Relaxed structures from a DFT study of these cases:
- tetrakis(tert-butoxo)hafnium adsorbed on a full inhibitor layer of trimethoxy(propyl)silane (bound by Si(nPr)(OMe)3 + H* → SiC5H13O2* + CH4O; 2.8 per nm²) on amorphous SiO2 with 4.1 OH per nm²
- the reaction O-H* + Hf(OtBu)4 → O-Hf(OtBu)3* + tBuOH (Hf(OtBu)4 = tetrakis(tert-butoxo)hafnium) at a full inhibitor layer of trimethoxy(propyl)silane (bound by Si(nPr)(OMe)3 + H* → SiC5H13O2* + CH4O; 2.8 per nm²) on amorphous SiO2 with 4.1 OH per nm²
- the reaction O-[C5H13O2Si]* + Hf(OtBu)4 → O-Hf(OtBu)3* + [C5H13O2Si]OtBu (Hf(OtBu)4 = tetrakis(tert-butoxo)hafnium) at a full inhibitor layer of trimethoxy(propyl)silane (bound by Si(nPr)(OMe)3 + H* → SiC5H13O2* + CH4O; 2.8 per nm²) on amorphous SiO2 with 4.1 OH per nm²
- tetrakis(tert-butoxo)hafnium adsorbed on a full inhibitor layer of trimethoxy(propyl)silane (bound by Si(nPr)(OMe)3 + H* → SiC5H13O2* + CH4O; 2.8 per nm²), less one molecule per cell, on amorphous SiO2 with 4.1 OH per nm²
- the reaction O-H* + Hf(OtBu)4 → O-Hf(OtBu)3* + tBuOH (Hf(OtBu)4 = tetrakis(tert-butoxo)hafnium) at a full inhibitor layer of trimethoxy(propyl)silane (bound by Si(nPr)(OMe)3 + H* → SiC5H13O2* + CH4O; 2.8 per nm²), less one molecule per cell, on amorphous SiO2 with 4.1 OH per nm²
- the reaction O-[C5H13O2Si]* + Hf(OtBu)4 → O-Hf(OtBu)3* + [C5H13O2Si]OtBu (Hf(OtBu)4 = tetrakis(tert-butoxo)hafnium) at a full inhibitor layer of trimethoxy(propyl)silane (bound by Si(nPr)(OMe)3 + H* → SiC5H13O2* + CH4O; 2.8 per nm²), less one molecule per cell, on amorphous SiO2 with 4.1 OH per nm²

They can include metastable forms and reference structures, such as a clean host or a free molecule. Learned potentials proposed many of the starting structures, and made any amorphous part.

A slab (C31H84HfO70Si32), relaxed in r2SCAN+rVV10 with the first 34 atoms held:
218
Lattice="12.0481 0 0 -0.1842 12.0409 0 0 0 32.5" pbc="T T F"
H 6.495 8.504 6
H 1.397 2.37 6.221
H 5.891 4.253 6.189
H 11.44 11.547 6.236
O 0.269 11.591 6.618
O 0.771 2.226 6.933
O 8.161 3.645 7.092
H 10.633 4.226 7.212
Si 6.606 3.958 7.436
Si 6.571 8.685 7.449
Si 0.771 0.764 7.654
O 7.192 10.182 7.744
H 2.94 4.14 7.884
Si 9.444 3.98 8.027
O 5.941 2.668 8.148
O 7.549 7.546 8.092
O 5.076 8.57 8.086
O 2.237 0.405 8.21
O 6.488 5.182 8.481
O 9.145 0.083 8.704
O 11.695 0.874 8.784
O 9.067 5.368 8.81
O 3.884 10.753 8.875
O 9.703 2.679 8.951
Si 7.654 6.183 8.968
Si 7.948 10.878 9.001
Si 3.326 0.06 9.347
Si 10.2 1.178 9.301
Si 4.285 9.267 9.312
O 8.806 9.659 9.647
O 2.968 8.441 9.835
O 6.863 11.426 10.101
O 5.329 9.28 10.562
O 2.308 11.819 10.685
Si 3.028 4.287 9.33
O 3.064 5.88 9.486
O 4.488 1.151 9.665
Si 5.388 2.499 9.694
O 4.383 3.718 10.006
O 1.779 3.601 10.114
O 7.328 6.424 10.529
Si 2.851 7.026 10.571
O 10.298 1.026 10.898
O 6.518 2.598 10.9
O 1.376 6.815 11.208
Si 9.171 9.451 11.218
O 10.654 9.995 11.449
O 11.704 3.171 11.546
Si 1.265 3.311 11.624
O 4.092 7.065 11.626
O 9.017 7.935 11.739
Si 7.092 11.462 11.721
O 9.063 3.095 11.873
Si 4.966 8.419 11.925
Si 10.469 2.224 11.966
Si 7.668 7.062 11.973
Si 1.933 0.319 12.083
O 7.962 0.818 12.108
Si 7.596 2.379 12.121
O 8.134 10.311 12.103
O 1.974 1.952 12.188
O 0.218 11.915 12.219
O 6.412 7.968 12.454
O 1.595 4.602 12.57
Si 1.081 6.147 12.655
Si 11.442 10.619 12.703
O 5.844 11.357 12.751
O 4.036 9.304 12.91
O 7.938 5.932 13.084
O 0.439 9.451 13.099
O 11.596 6.229 13.183
O 2.597 11.583 13.2
H 9.441 3.919 13.358
O 10.754 1.699 13.458
O 7.222 2.728 13.672
O 1.862 7.156 13.683
Si 3.278 10.323 13.934
O 10.425 11.14 13.864
H 5.625 5.955 14.146
H 4.759 3.227 14.219
Si 1.121 8.52 14.229
O 9.584 4.264 14.252
Si 5.848 11.335 14.4
Si 8.647 5.567 14.5
H 4.564 7.337 14.459
Si 10.348 0.565 14.556
H 3.181 5.155 14.585
H 2.379 3.626 14.725
H 1.383 1.714 14.821
Si 11.289 6.566 14.771
C 5.387 6.74 14.86
O 2.286 9.43 14.862
O 4.361 10.979 14.903
O 6.302 0.744 15.029
O 8.828 0.913 14.962
H 3.079 1.212 14.998
O 9.696 6.722 14.982
O 6.801 10.172 14.968
Si 7.492 1.846 15.078
O 6.554 7.515 15.086
C 4.467 3.552 15.22
C 3.122 4.26 15.208
O -0.087 8.004 15.164
C 2.124 1.29 15.508
H 5.253 4.208 15.594
O 7.635 5.213 15.714
O 0.005 5.47 15.662
H 5.053 6.275 15.789
O 11.232 0.632 15.898
H 4.446 2.674 15.867
H 7.56 4.232 15.882
O 1.545 12.034 15.934
Si 6.546 8.883 15.967
H 10.776 3.146 16.071
H 9.724 9.205 16.201
H 4.155 8.506 16.256
H 2.23 1.968 16.358
O 7.457 2.722 16.433
H 8.765 10.663 16.534
C 2.669 4.655 16.612
H 4.509 0.548 16.831
Si 0.161 11.956 16.805
C 4.939 8.901 16.909
C 8.998 9.653 16.88
Si 0.885 5.002 16.952
H 3.246 5.521 16.958
O 7.824 8.851 16.961
O 11.782 10.403 16.955
C 10.836 3.37 17.133
H 4.639 9.928 17.094
H 6.615 11.686 17.063
H 2.926 3.849 17.31
H 10.177 4.211 17.345
H 8.03 5.391 17.343
H 9.342 7.196 17.433
H 1.461 9.338 17.396
O 0.139 3.663 17.511
H -0.058 8.444 17.486
H 10.497 2.513 17.71
C 0.412 9.398 17.697
C 4.266 0.233 17.843
H 3.589 11.304 17.788
H 9.434 9.714 17.877
H 10.633 6.121 18.006
O 0.824 6.198 18.068
H 5.235 7.09 18.087
C 6.505 11.489 18.127
H 1.185 1.666 18.24
O 8.162 5.015 18.247
H 2.794 7.644 18.246
C 4.912 8.129 18.231
H 3.553 0.943 18.267
C 9.814 6.763 18.312
H 6.418 10.419 18.289
C 0.572 0.78 18.435
Hf 7.223 2.978 18.633
H 7.418 11.821 18.618
C 5.517 0.226 18.709
H 11.661 1.19 18.756
O 5.932 1.577 18.791
H 0.358 9.595 18.77
H 7.416 7.625 18.857
H 10.233 7.58 18.902
C 3.531 8.152 18.871
H 5.634 8.563 18.926
H 3.188 9.181 19.01
H 3.853 4.881 19.108
C 8.795 6.017 19.139
H 3.911 3.112 19.222
H 1.798 11.355 19.226
C 0.819 6.034 19.474
H 9.864 12.029 19.51
O 8.684 2.193 19.608
C 1.006 12.016 19.59
C 7.744 6.97 19.658
C 3.851 4.036 19.799
H 0.4 5.065 19.762
O 6.231 4.066 19.929
H 10.139 4.506 19.854
H 1.833 6.114 19.869
H 0.209 6.826 19.913
H 3.534 7.673 19.853
H 4.697 10.677 20.014
H 0.244 11.361 20.025
H 6.906 6.417 20.067
C 5.015 11.719 20.098
H 2.584 1.48 20.281
H 11.172 2.388 20.32
C 9.438 5.235 20.257
H 8.372 11.57 20.34
C 9.489 0.082 20.442
H 2.911 4.041 20.356
H 8.18 7.592 20.445
H 4.398 0.239 20.574
C 1.773 0.868 20.68
C 5.052 4.135 20.727
H 5.899 11.748 20.738
C 9.219 1.551 20.769
H 8.682 4.715 20.847
H 4.985 6.304 20.762
H 9.981 5.919 20.912
H 1.025 1.55 21.08
H 5.148 2.047 21.246
C 10.515 2.248 21.178
H 9.884 11.659 21.243
H 2.174 0.28 21.509
C 5.028 5.472 21.465
H 7.278 1.185 21.649
H 10.312 3.221 21.621
C 5.03 3.004 21.748
H 11.036 1.643 21.922
C 8.223 1.657 21.914
H 8.03 2.705 22.145
H 4.151 5.527 22.114
H 5.921 5.583 22.083
H 4.081 3.001 22.29
H 5.836 3.124 22.472
H 8.618 1.171 22.809

A slab (C27H74HfO69Si32), relaxed in r2SCAN+rVV10 with the first 34 atoms held:
203
Lattice="12.0481 0 0 -0.1842 12.0409 0 0 0 32.5" pbc="T T F"
H 6.495 8.504 6
H 1.397 2.37 6.221
H 5.891 4.253 6.189
H 11.44 11.547 6.236
O 0.269 11.591 6.618
O 0.771 2.226 6.933
O 8.161 3.645 7.092
H 10.633 4.226 7.212
Si 6.606 3.958 7.436
Si 6.571 8.685 7.449
Si 0.771 0.764 7.654
O 7.192 10.182 7.744
H 2.94 4.14 7.884
Si 9.444 3.98 8.027
O 5.941 2.668 8.148
O 7.549 7.546 8.092
O 5.076 8.57 8.086
O 2.237 0.405 8.21
O 6.488 5.182 8.481
O 9.145 0.083 8.704
O 11.695 0.874 8.784
O 9.067 5.368 8.81
O 3.884 10.753 8.875
O 9.703 2.679 8.951
Si 7.654 6.183 8.968
Si 7.948 10.878 9.001
Si 3.326 0.06 9.347
Si 10.2 1.178 9.301
Si 4.285 9.267 9.312
O 8.806 9.659 9.647
O 2.968 8.441 9.835
O 6.863 11.426 10.101
O 5.329 9.28 10.562
O 2.308 11.819 10.685
Si 3.024 4.305 9.331
O 3.088 5.898 9.473
O 4.486 1.152 9.665
Si 5.377 2.506 9.679
O 4.373 3.719 10.002
O 1.778 3.651 10.145
O 7.323 6.444 10.531
Si 2.866 7.026 10.578
O 6.536 2.635 10.843
O 10.326 1.043 10.898
O 1.409 6.771 11.239
Si 9.188 9.453 11.212
O 10.687 9.97 11.41
O 11.726 3.202 11.582
O 4.109 7.072 11.631
Si 1.29 3.329 11.658
O 9.009 7.946 11.745
Si 7.11 11.47 11.719
O 9.087 3.118 11.843
Si 4.964 8.436 11.933
O 7.963 0.848 12.042
Si 10.489 2.245 11.963
Si 7.612 2.41 12.046
Si 7.652 7.083 11.983
Si 1.951 0.325 12.089
O 8.179 10.344 12.099
O 1.987 1.953 12.181
O 0.243 11.896 12.218
O 6.407 8 12.491
O 1.655 4.58 12.648
Si 1.131 6.128 12.704
Si 11.472 10.587 12.669
O 5.89 11.349 12.781
O 4.01 9.336 12.879
O 7.895 5.968 13.108
O 0.461 9.417 13.076
O 11.642 6.198 13.22
O 2.624 11.635 13.231
H 9.426 3.994 13.334
O 10.76 1.687 13.448
O 7.196 2.756 13.584
O 1.909 7.16 13.706
O 10.441 11.099 13.818
Si 3.289 10.346 13.934
O 9.537 4.29 14.25
Si 1.141 8.516 14.233
Si 5.862 11.384 14.43
Si 10.318 0.516 14.491
Si 8.612 5.605 14.527
H 5.646 6.244 14.452
H 4.67 7.699 14.715
O 8.762 0.818 14.783
H 1.271 1.957 14.816
Si 11.265 6.567 14.784
Si 7.494 1.826 14.926
O 2.284 9.465 14.858
O 4.392 10.947 14.916
O 6.213 0.84 14.995
O 9.677 6.769 14.953
C 5.444 7.057 15.145
O 6.898 10.359 15.096
H 2.99 1.638 15.159
O -0.061 7.983 15.167
H 4.89 4.048 15.302
H 2.393 4.159 15.361
O 6.653 7.765 15.384
C 1.982 1.613 15.576
H 3.075 5.735 15.593
O 7.597 5.282 15.731
O 11.934 5.437 15.72
O 11.125 0.58 15.882
H 7.53 4.321 15.9
O 1.694 0.283 15.979
H 9.413 9.836 15.99
H 10.413 3.323 16.15
C 2.979 4.754 16.068
H 5.064 6.63 16.073
C 4.348 4.111 16.249
Si 6.65 9.172 16.216
O 7.608 2.666 16.289
H 1.93 2.3 16.425
H 4.233 8.976 16.526
H 4.258 3.104 16.658
O -0.007 10.367 16.783
Si 0.119 11.989 16.769
H 4.969 4.687 16.944
C 9.236 9.531 17.024
H 4.492 0.617 17.107
H 0.896 8.559 17.099
C 10.437 3.419 17.234
Si 0.384 5.141 17.239
H 9.818 8.627 17.218
C 5.055 9.29 17.174
O 7.859 9.284 17.281
C 2.222 4.914 17.399
H 4.833 10.329 17.417
H 9.728 4.207 17.528
C 0.901 9.557 17.526
H 1.915 9.96 17.486
H 10.155 2.461 17.68
O 11.749 3.727 17.696
H 9.574 10.325 17.692
H 7.422 6.595 17.903
H 3.248 1.499 18.007
H 2.37 4.016 18.016
H 2.664 5.736 17.974
C 3.982 0.694 18.069
O 11.835 6.389 18.116
H 5.327 7.407 18.188
H 3.264 11.8 18.237
Hf 7.527 2.675 18.339
C 5.045 8.432 18.44
C 0.217 0.667 18.485
H 0.64 1.678 18.452
H 2.919 8.017 18.463
H 6.253 11.538 18.528
H 9.029 6.547 18.616
H 0.58 9.472 18.565
H 11.199 0.816 18.692
O 5.776 2.073 18.754
C 7.967 6.677 18.844
C 3.689 8.408 19.134
H 5.815 8.784 19.131
C 4.979 0.972 19.181
O 7.755 4.349 19.203
H 7.823 7.678 19.246
H 5.431 5.538 19.28
H 1.666 11.566 19.346
O 8.615 1.476 19.388
H 3.374 9.413 19.434
C 5.685 11.801 19.424
C -0.023 6.5 19.517
C 0.669 11.905 19.633
H 5.079 10.941 19.711
C 7.524 5.609 19.827
H 1.003 6.804 19.751
H 0.089 10.994 19.803
H 11.34 7.262 19.893
H 11.811 5.554 20.027
H 3.704 7.781 20.03
H 10.993 2.325 20.15
C 6.042 5.677 20.174
H 6.401 11.999 20.218
H 3.657 2.263 20.289
H 10.144 11.77 20.341
C 4.283 1.387 20.468
H 9.767 3.487 20.649
H 5.79 6.638 20.624
C 9.087 1.459 20.744
H 3.655 0.579 20.845
H 1.428 1.599 20.811
C 10.191 2.507 20.861
H 5.79 4.882 20.881
H 9.421 5.637 20.869
H 8.527 11.391 20.928
C 9.551 0.038 21.037
C 0.965 0.62 20.953
C 8.358 5.704 21.102
H 5.02 1.64 21.231
H -0.008 0.78 21.408
H 7.493 2.774 21.411
H 8.176 6.667 21.584
H 1.573 0.061 21.668
H 7.188 1.06 21.739
C 7.956 1.831 21.707
H 8.101 4.913 21.808
H 10.613 2.523 21.869
H 9.752 11.995 22.055
H 8.355 1.951 22.717

A slab (C15H48O66Si32), relaxed in r2SCAN+rVV10 with the first 34 atoms held:
161
Lattice="12.0481 0 0 -0.1842 12.0409 0 0 0 30" pbc="T T F"
H 6.495 8.504 6
H 1.397 2.37 6.221
H 5.891 4.253 6.189
H 11.44 11.547 6.235
O 0.269 11.591 6.618
O 0.771 2.226 6.933
O 8.161 3.645 7.092
H 10.633 4.226 7.212
Si 6.606 3.958 7.436
Si 6.571 8.685 7.449
Si 0.771 0.764 7.654
O 7.192 10.182 7.744
H 2.94 4.14 7.884
Si 9.444 3.98 8.027
O 5.941 2.668 8.148
O 7.549 7.546 8.092
O 5.076 8.57 8.086
O 2.237 0.405 8.21
O 6.488 5.182 8.481
O 9.145 0.083 8.704
O 11.695 0.874 8.784
O 9.067 5.368 8.81
O 3.884 10.753 8.875
O 9.703 2.679 8.951
Si 7.654 6.183 8.968
Si 7.948 10.878 9.001
Si 3.326 0.06 9.346
Si 10.2 1.178 9.301
Si 4.285 9.267 9.312
O 8.806 9.659 9.647
O 2.968 8.441 9.835
O 6.863 11.426 10.101
O 5.329 9.28 10.562
O 2.308 11.819 10.685
Si 3.021 4.305 9.33
O 3.021 5.897 9.489
O 4.474 1.162 9.663
Si 5.368 2.512 9.667
O 4.386 3.742 9.991
O 1.798 3.609 10.136
O 7.316 6.455 10.524
Si 2.841 7.033 10.594
O 6.55 2.618 10.79
O 10.334 1.083 10.899
Si 9.19 9.47 11.217
O 1.395 6.811 11.299
O 11.733 3.269 11.53
O 10.659 10.043 11.472
O 4.114 7.053 11.614
Si 1.302 3.338 11.655
O 9.021 7.955 11.729
Si 7.108 11.468 11.719
O 9.058 3.153 11.847
Si 10.486 2.327 11.92
Si 4.975 8.411 11.925
O 7.968 0.843 12.036
Si 7.598 2.405 12.01
Si 7.673 7.08 11.97
Si 1.973 0.328 12.103
O 8.156 10.327 12.104
O 1.982 1.958 12.201
O 0.267 11.91 12.268
O 6.408 7.961 12.517
O 1.695 4.597 12.626
Si 11.426 10.661 12.748
Si 1.151 6.132 12.762
O 5.894 11.309 12.784
O 4 9.288 12.877
O 7.98 5.951 13.064
O 0.359 9.451 13.183
O 2.677 11.633 13.233
O 10.776 1.825 13.41
O 11.694 6.102 13.376
O 7.07 2.743 13.499
H 9.357 3.834 13.609
O 1.892 7.206 13.752
Si 3.317 10.318 13.926
O 10.412 11.266 13.874
Si 1.107 8.548 14.298
Si 5.914 11.3 14.433
Si 10.331 0.722 14.507
O 9.328 4.195 14.504
Si 8.579 5.631 14.54
O 8.785 1.045 14.836
H 4.284 7.251 14.822
Si 7.397 1.908 14.892
Si 11.292 6.558 14.912
O 9.695 6.744 14.949
O 2.258 9.52 14.873
O 4.448 10.835 14.93
O 6.279 0.74 15.002
O 6.943 10.218 15.05
H 2.226 3.355 15.215
H 3.908 3.903 15.211
H 2.593 5.073 15.338
O -0.07 8.006 15.255
H 2.65 1 15.495
C 2.922 4.077 15.649
O 7.426 5.536 15.665
O 11.234 0.904 15.816
H 6.909 6.359 15.834
C 4.612 7.447 15.844
O 6.004 7.769 15.846
H 9.448 10.025 15.905
O 11.867 5.519 15.999
H 7.265 3.806 16.088
O 7.224 2.837 16.178
H 4.011 8.257 16.259
Si 6.722 9.177 16.31
H 2.275 11.45 16.271
H 4.458 6.547 16.441
C 2.574 0.479 16.452
O 8.169 8.63 16.777
C 9.347 9.426 16.811
H 10.206 8.764 16.871
H 3.5 0.642 17.007
O 11.826 10.843 17.073
Si 12.004 0.436 17.174
O 1.49 0.98 17.218
C 2.952 3.959 17.167
H 4.729 10.164 17.341
H 8.841 0.295 17.397
H 3.417 3.011 17.45
H 0.982 3.168 17.471
Si 0.555 5.536 17.464
O 1.501 6.887 17.466
H 3.596 4.743 17.58
H 0.518 9.029 17.633
H 9.808 6.441 17.687
C 5.758 9.982 17.673
H 9.341 10.081 17.686
C 1.558 4.034 17.802
H 6.18 10.978 17.849
C 0.432 10.035 18.041
H 8.599 1.826 18.218
H 1.436 10.413 18.268
C 8.743 0.757 18.383
H 2.839 8.11 18.411
H 11.085 2.201 18.565
O 11.472 5.6 18.637
C 10.344 6.464 18.641
C 2.212 7.248 18.642
C 11.247 1.127 18.719
H 7.834 0.367 18.846
H 5.366 8.169 18.789
H 1.627 3.93 18.891
H 10.644 7.496 18.852
H 2.857 6.434 18.991
C 5.754 9.177 18.977
H -0.142 9.999 18.974
C 9.96 0.491 19.258
H 6.782 9.037 19.325
H 9.665 6.131 19.425
H 9.916 11.452 19.383
H -0.01 1.063 19.475
H 1.526 7.518 19.452
H 3.888 9.973 19.746
C 4.926 9.847 20.067
H 9.768 0.884 20.261
H 5.318 10.84 20.295
H 4.924 9.265 20.99

A slab (C15H48O66Si32), relaxed in r2SCAN+rVV10 with the first 34 atoms held:
161
Lattice="12.0481 0 0 -0.1842 12.0409 0 0 0 30" pbc="T T F"
H 6.495 8.504 6
H 1.397 2.37 6.221
H 5.891 4.253 6.189
H 11.44 11.547 6.235
O 0.269 11.591 6.618
O 0.771 2.226 6.933
O 8.161 3.645 7.092
H 10.633 4.226 7.212
Si 6.606 3.958 7.436
Si 6.571 8.685 7.449
Si 0.771 0.764 7.654
O 7.192 10.182 7.744
H 2.94 4.14 7.884
Si 9.444 3.98 8.027
O 5.941 2.668 8.148
O 7.549 7.546 8.092
O 5.076 8.57 8.086
O 2.237 0.405 8.21
O 6.488 5.182 8.481
O 9.145 0.083 8.704
O 11.695 0.874 8.784
O 9.067 5.368 8.81
O 3.884 10.753 8.875
O 9.703 2.679 8.951
Si 7.654 6.183 8.968
Si 7.948 10.878 9.001
Si 3.326 0.06 9.346
Si 10.2 1.178 9.301
Si 4.285 9.267 9.312
O 8.806 9.659 9.647
O 2.968 8.441 9.835
O 6.863 11.426 10.101
O 5.329 9.28 10.562
O 2.308 11.819 10.685
Si 3.028 4.298 9.327
O 3.076 5.89 9.479
O 4.483 1.152 9.662
Si 5.371 2.504 9.665
O 4.379 3.721 10.003
O 1.787 3.611 10.116
O 7.305 6.446 10.524
Si 2.865 7.027 10.574
O 6.562 2.621 10.778
O 10.329 1.064 10.901
O 1.395 6.802 11.22
Si 9.184 9.457 11.214
O 11.723 3.24 11.539
O 10.669 9.987 11.464
Si 1.29 3.324 11.632
O 4.107 7.069 11.627
O 9.005 7.944 11.725
Si 7.106 11.467 11.722
Si 10.492 2.286 11.944
O 9.073 3.134 11.862
Si 4.963 8.431 11.941
O 7.965 0.845 12.036
Si 7.6 2.405 12.003
Si 7.652 7.082 11.967
Si 1.946 0.307 12.103
O 8.157 10.326 12.1
O 1.958 1.941 12.183
O 0.244 11.865 12.257
O 6.401 7.973 12.516
O 1.672 4.6 12.585
Si 1.147 6.144 12.681
Si 11.408 10.617 12.751
O 5.9 11.333 12.801
O 3.994 9.339 12.862
O 7.954 5.96 13.074
O 11.674 6.172 13.242
O 0.311 9.414 13.259
O 2.612 11.612 13.258
O 10.79 1.771 13.436
O 7.065 2.774 13.483
H 9.307 3.85 13.508
O 1.913 7.191 13.677
H 3.755 3.659 13.824
O 10.351 11.216 13.835
Si 3.306 10.319 13.952
Si 1.132 8.498 14.305
O 9.329 4.182 14.418
Si 5.873 11.376 14.449
Si 10.285 0.651 14.5
Si 8.614 5.63 14.515
H 1.253 3.086 14.579
O 8.749 1.038 14.8
H 4.911 6.359 14.775
Si 11.338 6.477 14.829
Si 7.394 1.945 14.875
C 3.823 3.872 14.892
O 9.748 6.725 14.925
O 2.277 9.472 14.891
O 4.392 10.956 14.938
O 6.24 0.822 15.002
H 3.39 4.859 15.058
O 6.87 10.296 15.139
H 4.881 3.916 15.159
O 0.047 7.848 15.314
H 3.389 1.832 15.368
O 5.212 8.288 15.379
C 1.555 2.955 15.622
C 4.681 6.998 15.627
C 3.086 2.826 15.712
O 11.872 5.282 15.733
O 7.524 5.565 15.712
H 3.598 7.069 15.738
O 11.136 0.72 15.863
H 1.079 2.032 15.948
H 2.097 0.007 16.027
H 7.348 3.838 16.113
O 7.298 2.868 16.177
H 7.385 6.433 16.152
Si 6.302 9.163 16.192
H 5.095 6.537 16.529
H 9.358 9.03 16.529
Si 0.766 4.289 16.637
O 7.498 8.099 16.581
H 3.399 2.898 16.758
H 10.01 3.146 16.943
O 11.377 10.407 16.886
C 1.996 11.998 17.116
C 8.718 8.481 17.221
O 1.97 5.136 17.341
Si 11.364 12.009 17.259
H 2.997 0.606 17.429
H 2.228 10.968 17.395
H 8.754 1.259 17.503
H 10.04 4.817 17.528
H 9.224 7.569 17.536
H 5.256 10.952 17.502
H 3.669 9.027 17.603
H 0.889 9.271 17.638
H 8.441 11.565 17.627
C 10.392 3.801 17.731
H 1.486 7.122 17.671
C 5.616 9.943 17.732
O 0.988 0.403 17.756
O 11.81 3.75 17.81
H 11.33 8.556 17.77
C 11.886 9.489 17.845
H 8.518 9.097 18.104
C 8.894 0.425 18.193
C 1.745 6.217 18.229
C 4.472 9.12 18.342
H 4.813 8.098 18.544
H 6.413 10.075 18.473
C 10.364 0.363 18.621
H 9.987 3.477 18.69
H 2.665 6.4 18.787
H 0.942 5.992 18.938
H 11.807 9.872 18.869
H 6.907 0.693 19.033
H 10.668 1.308 19.083
C 7.941 0.593 19.369
H 10.31 11.644 19.403
H 3.566 10.747 19.455
C 3.928 9.731 19.627
H 8.193 1.489 19.943
H 3.099 9.144 20.031
H 7.813 11.782 20.052
H 4.705 9.783 20.393
